Relaxed structures from a DFT study of CCC adsorbed on Mo(111)

They can include metastable forms and reference structures, such as a clean host or a free molecule. Learned potentials proposed many of the starting structures, and made any amorphous part.

A slab (C3Mo84), relaxed in rev-vdW-DF2 with the first 42 atoms held:
87
Lattice="11.7814 0 0 -5.8907 10.203 0 0 0 25" pbc="T T F"
Mo 9.257 0.486 6
Mo 1.683 1.943 6
Mo 5.891 3.401 6
Mo -1.683 4.859 6
Mo 2.525 6.316 6
Mo 6.732 7.774 6
Mo -0.841 9.231 6
Mo 6.732 0.972 6.909
Mo -0.841 2.429 6.909
Mo 3.366 3.887 6.909
Mo 7.574 5.344 6.909
Mo 0 6.802 6.909
Mo 4.208 8.26 6.909
Mo -3.366 9.717 6.909
Mo 0 0 7.818
Mo 4.208 1.458 7.818
Mo 8.415 2.915 7.818
Mo 0.842 4.373 7.818
Mo 5.049 5.83 7.818
Mo -2.525 7.288 7.818
Mo 1.683 8.745 7.818
Mo 9.257 0.486 8.727
Mo 1.683 1.943 8.727
Mo 5.891 3.401 8.727
Mo -1.683 4.859 8.727
Mo 2.525 6.316 8.727
Mo 6.732 7.774 8.727
Mo -0.841 9.231 8.727
Mo 6.732 0.972 9.636
Mo -0.841 2.429 9.636
Mo 3.366 3.887 9.636
Mo 7.574 5.344 9.636
Mo 0 6.802 9.636
Mo 4.208 8.26 9.636
Mo -3.366 9.717 9.636
Mo 0 0 10.545
Mo 4.208 1.458 10.545
Mo 8.415 2.915 10.545
Mo 0.842 4.373 10.545
Mo 5.049 5.83 10.545
Mo -2.525 7.288 10.545
Mo 1.683 8.745 10.545
Mo 9.261 0.474 11.477
Mo 1.677 1.952 11.468
Mo 5.89 3.4 11.455
Mo -1.675 4.856 11.462
Mo 2.534 6.322 11.483
Mo 6.718 7.775 11.461
Mo -0.838 9.23 11.46
Mo 6.734 0.964 12.383
Mo -0.843 2.417 12.407
Mo 3.369 3.89 12.405
Mo 7.588 5.329 12.366
Mo 0.003 6.802 12.392
Mo 4.196 8.255 12.406
Mo -3.378 9.715 12.379
Mo 4.185 1.456 13.278
Mo 8.426 2.899 13.285
Mo 0.853 4.394 13.318
Mo 5.068 5.829 13.314
Mo -2.545 7.298 13.269
Mo 1.692 8.736 13.309
Mo 5.872 10.189 13.31
Mo 5.899 3.36 14.22
Mo 6.725 7.734 14.23
Mo -0.856 9.249 14.24
Mo 9.226 0.477 14.301
Mo 1.654 1.95 14.274
Mo -1.69 4.821 14.257
Mo 2.559 6.284 14.301
Mo 6.702 1.008 15.019
Mo -0.842 2.413 15.043
Mo 3.415 3.834 15.038
Mo 7.631 5.306 14.99
Mo -0.172 6.831 15.041
Mo -3.389 9.704 14.996
Mo 4.291 8.274 15.133
Mo 0.016 0.009 15.781
Mo 4.178 1.435 15.75
Mo 8.414 2.905 15.753
Mo 0.889 4.443 15.79
Mo -2.587 7.323 15.771
Mo 1.56 8.781 15.787
Mo 5.241 5.641 15.875
C 1.511 6.535 16.268
C 2.737 7.155 16.577
C 4.056 6.909 16.824

A slab (C3Mo84), relaxed in rev-vdW-DF2 with the first 42 atoms held:
87
Lattice="11.7814 0 0 -5.8907 10.203 0 0 0 25" pbc="T T F"
Mo 9.257 0.486 6
Mo 1.683 1.943 6
Mo 5.891 3.401 6
Mo -1.683 4.859 6
Mo 2.525 6.316 6
Mo 6.732 7.774 6
Mo -0.841 9.231 6
Mo 6.732 0.972 6.909
Mo -0.841 2.429 6.909
Mo 3.366 3.887 6.909
Mo 7.574 5.344 6.909
Mo 0 6.802 6.909
Mo 4.208 8.26 6.909
Mo -3.366 9.717 6.909
Mo 0 0 7.818
Mo 4.208 1.458 7.818
Mo 8.415 2.915 7.818
Mo 0.842 4.373 7.818
Mo 5.049 5.83 7.818
Mo -2.525 7.288 7.818
Mo 1.683 8.745 7.818
Mo 9.257 0.486 8.727
Mo 1.683 1.943 8.727
Mo 5.891 3.401 8.727
Mo -1.683 4.859 8.727
Mo 2.525 6.316 8.727
Mo 6.732 7.774 8.727
Mo -0.841 9.231 8.727
Mo 6.732 0.972 9.636
Mo -0.841 2.429 9.636
Mo 3.366 3.887 9.636
Mo 7.574 5.344 9.636
Mo 0 6.802 9.636
Mo 4.208 8.26 9.636
Mo -3.366 9.717 9.636
Mo 0 0 10.545
Mo 4.208 1.458 10.545
Mo 8.415 2.915 10.545
Mo 0.842 4.373 10.545
Mo 5.049 5.83 10.545
Mo -2.525 7.288 10.545
Mo 1.683 8.745 10.545
Mo 2.523 6.315 11.447
Mo 9.259 0.48 11.467
Mo 1.688 1.954 11.464
Mo 5.886 3.405 11.472
Mo -1.682 4.861 11.471
Mo 6.722 7.772 11.461
Mo -0.835 9.223 11.465
Mo 6.731 0.98 12.398
Mo -0.853 2.421 12.4
Mo 3.369 3.885 12.41
Mo 7.585 5.336 12.401
Mo -0.001 6.794 12.407
Mo 4.204 8.258 12.408
Mo -3.366 9.715 12.383
Mo 0.004 0.011 13.289
Mo 4.211 1.446 13.29
Mo 8.412 2.912 13.305
Mo 0.837 4.372 13.302
Mo 5.043 5.827 13.304
Mo -2.545 7.286 13.288
Mo 1.684 8.742 13.302
Mo 2.521 6.315 14.214
Mo 9.225 0.49 14.273
Mo 1.653 1.955 14.262
Mo 5.91 3.425 14.281
Mo -1.676 4.829 14.283
Mo 6.731 7.751 14.257
Mo -0.823 9.246 14.259
Mo 6.726 0.98 15.038
Mo -0.854 2.423 15.042
Mo 7.576 5.338 15.042
Mo -3.369 9.715 14.996
Mo 3.417 3.735 15.077
Mo -0.166 6.832 15.073
Mo 4.309 8.381 15.075
Mo 0.045 0.033 15.777
Mo 4.211 1.401 15.778
Mo 8.408 2.911 15.766
Mo 0.893 4.428 15.785
Mo 4.962 5.852 15.789
Mo -2.589 7.313 15.778
Mo 1.706 8.662 15.787
C 2.81 5.47 16.293
C 1.639 6.483 16.292
C 3.101 6.991 16.293

A slab (C3Mo84), relaxed in rev-vdW-DF2 with the first 42 atoms held:
87
Lattice="11.7814 0 0 -5.8907 10.203 0 0 0 25" pbc="T T F"
Mo 9.257 0.486 6
Mo 1.683 1.943 6
Mo 5.891 3.401 6
Mo -1.683 4.859 6
Mo 2.525 6.316 6
Mo 6.732 7.774 6
Mo -0.841 9.231 6
Mo 6.732 0.972 6.909
Mo -0.841 2.429 6.909
Mo 3.366 3.887 6.909
Mo 7.574 5.344 6.909
Mo 0 6.802 6.909
Mo 4.208 8.26 6.909
Mo -3.366 9.717 6.909
Mo 0 0 7.818
Mo 4.208 1.458 7.818
Mo 8.415 2.915 7.818
Mo 0.842 4.373 7.818
Mo 5.049 5.83 7.818
Mo -2.525 7.288 7.818
Mo 1.683 8.745 7.818
Mo 9.257 0.486 8.727
Mo 1.683 1.943 8.727
Mo 5.891 3.401 8.727
Mo -1.683 4.859 8.727
Mo 2.525 6.316 8.727
Mo 6.732 7.774 8.727
Mo -0.841 9.231 8.727
Mo 6.732 0.972 9.636
Mo -0.841 2.429 9.636
Mo 3.366 3.887 9.636
Mo 7.574 5.344 9.636
Mo 0 6.802 9.636
Mo 4.208 8.26 9.636
Mo -3.366 9.717 9.636
Mo 0 0 10.545
Mo 4.208 1.458 10.545
Mo 8.415 2.915 10.545
Mo 0.842 4.373 10.545
Mo 5.049 5.83 10.545
Mo -2.525 7.288 10.545
Mo 1.683 8.745 10.545
Mo 1.688 1.946 11.449
Mo 9.256 0.481 11.46
Mo 5.879 3.414 11.467
Mo -1.686 4.863 11.47
Mo 2.515 6.318 11.484
Mo 6.733 7.766 11.464
Mo -0.832 9.223 11.471
Mo 6.729 0.976 12.388
Mo -0.85 2.415 12.361
Mo 3.357 3.889 12.405
Mo 7.576 5.34 12.401
Mo 0.005 6.801 12.407
Mo 4.2 8.257 12.395
Mo -3.351 9.696 12.382
Mo 4.206 1.456 13.28
Mo 8.389 2.919 13.282
Mo 0.814 4.358 13.31
Mo 5.02 5.842 13.321
Mo -2.502 7.279 13.31
Mo 1.675 8.734 13.306
Mo -5.867 10.201 13.266
Mo 9.253 0.499 14.248
Mo 1.697 1.912 14.207
Mo -1.678 4.826 14.248
Mo 5.886 3.43 14.275
Mo 2.503 6.275 14.305
Mo 6.765 7.743 14.254
Mo -0.807 9.245 14.295
Mo 6.708 1.033 15.021
Mo -0.878 2.368 14.981
Mo 3.35 3.816 15.032
Mo 7.576 5.328 15.034
Mo 4.327 8.383 15.043
Mo -3.349 9.692 15.007
Mo -0.083 6.756 15.137
Mo 8.382 2.91 15.749
Mo 0.078 0.045 15.765
Mo 4.184 1.447 15.754
Mo 4.95 5.861 15.793
Mo -2.537 7.296 15.782
Mo 1.741 8.851 15.783
Mo 0.776 4.103 15.866
C 3.178 7.13 16.272
C 1.835 6.849 16.584
C 0.975 5.819 16.82

A slab (C3Mo84), relaxed in rev-vdW-DF2 with the first 42 atoms held:
87
Lattice="11.7814 0 0 -5.8907 10.203 0 0 0 25" pbc="T T F"
Mo 9.257 0.486 6
Mo 1.683 1.943 6
Mo 5.891 3.401 6
Mo -1.683 4.859 6
Mo 2.525 6.316 6
Mo 6.732 7.774 6
Mo -0.841 9.231 6
Mo 6.732 0.972 6.909
Mo -0.841 2.429 6.909
Mo 3.366 3.887 6.909
Mo 7.574 5.344 6.909
Mo 0 6.802 6.909
Mo 4.208 8.26 6.909
Mo -3.366 9.717 6.909
Mo 0 0 7.818
Mo 4.208 1.458 7.818
Mo 8.415 2.915 7.818
Mo 0.842 4.373 7.818
Mo 5.049 5.83 7.818
Mo -2.525 7.288 7.818
Mo 1.683 8.745 7.818
Mo 9.257 0.486 8.727
Mo 1.683 1.943 8.727
Mo 5.891 3.401 8.727
Mo -1.683 4.859 8.727
Mo 2.525 6.316 8.727
Mo 6.732 7.774 8.727
Mo -0.841 9.231 8.727
Mo 6.732 0.972 9.636
Mo -0.841 2.429 9.636
Mo 3.366 3.887 9.636
Mo 7.574 5.344 9.636
Mo 0 6.802 9.636
Mo 4.208 8.26 9.636
Mo -3.366 9.717 9.636
Mo 0 0 10.545
Mo 4.208 1.458 10.545
Mo 8.415 2.915 10.545
Mo 0.842 4.373 10.545
Mo 5.049 5.83 10.545
Mo -2.525 7.288 10.545
Mo 1.683 8.745 10.545
Mo -1.688 4.861 11.448
Mo 9.252 0.484 11.47
Mo 1.687 1.945 11.462
Mo 5.894 3.394 11.485
Mo 2.53 6.322 11.468
Mo 6.728 7.756 11.463
Mo -0.838 9.245 11.471
Mo 6.728 0.972 12.416
Mo -0.829 2.425 12.361
Mo 3.37 3.877 12.394
Mo 7.571 5.329 12.405
Mo 0.006 6.823 12.38
Mo 4.207 8.257 12.401
Mo -3.375 9.708 12.389
Mo 4.215 1.458 13.309
Mo 8.431 2.9 13.312
Mo 0.823 4.396 13.266
Mo 5.047 5.8 13.323
Mo -2.529 7.288 13.278
Mo 1.672 8.772 13.309
Mo 5.893 10.175 13.28
Mo 1.666 1.932 14.246
Mo -1.67 4.891 14.197
Mo 9.28 0.51 14.253
Mo 5.933 3.401 14.313
Mo 2.528 6.363 14.257
Mo 6.709 7.753 14.273
Mo -0.879 9.256 14.297
Mo -0.775 2.427 14.978
Mo 3.182 3.928 15.044
Mo 7.638 5.363 15.036
Mo 0.001 6.829 15.005
Mo 4.211 8.274 15.033
Mo -3.418 9.665 15.018
Mo 6.802 0.922 15.146
Mo 4.072 1.456 15.787
Mo 0.746 4.424 15.768
Mo 5.059 5.733 15.789
Mo -2.511 7.274 15.755
Mo 1.668 8.738 15.779
Mo 5.898 10.174 15.752
Mo 8.674 3.009 15.867
C 4.841 3.565 16.27
C 5.755 2.537 16.584
C 7.083 2.334 16.812
